Relaxed structures: P-3m1 MgBr2(0001) on P-3m1 SnS2(0001)

1 cell of MgBr2(0001) on 1 of SnS2(0001), with [1-210] along [11-20]; the film is strained by −4.2% and −4.2% in the plane and +3.2% along its normal. The learned potential PET-MAD placed the film on the substrate, for up to three pairs of terminations. DFT then relaxed up to 6 Å on each side of the interface, with the rest of the substrate held and the rest of the film rigid, and the same atoms of each slab alone.

The interface (6 Br, 3 Mg, 8 S and 4 Sn atoms), relaxed in r2SCAN+rVV10:
21
Lattice="3.6639 0 0 -1.832 3.1731 0 0 0 53.76" pbc="T T F"
S 1.834 1.06 6.968
Sn 0.002 0.003 8.433
S 0 2.118 9.896
S 1.832 1.058 12.893
Sn 0 0 14.357
S 0 2.115 15.821
S 1.832 1.058 18.821
Sn 0 0 20.285
S 0 2.115 21.749
S 1.835 1.057 24.73
Sn -1.828 3.171 26.191
S 0.002 2.114 27.655
Br -0.003 0.013 30.864
Mg -0.005 2.13 32.411
Br 1.829 1.071 33.969
Br 0.004 0.017 37.258
Mg 0.004 2.132 38.812
Br 1.836 1.075 40.365
Br 0.006 0.015 43.677
Mg 0.005 2.128 45.23
Br 1.838 1.073 46.792

The strained slab of P-3m1 MgBr2(0001) alone (6 Br and 3 Mg atoms), relaxed in r2SCAN+rVV10:
9
Lattice="3.6639 0 0 -1.832 3.1731 0 0 0 30.24" pbc="T T F"
Br 0.004 0.016 7.146
Mg 0.002 2.133 8.706
Br 1.836 1.074 10.258
Br 0.004 0.017 13.561
Mg 0.004 2.132 15.115
Br 1.836 1.075 16.667
Br 0.006 0.015 19.979
Mg 0.005 2.128 21.533
Br 1.838 1.073 23.094
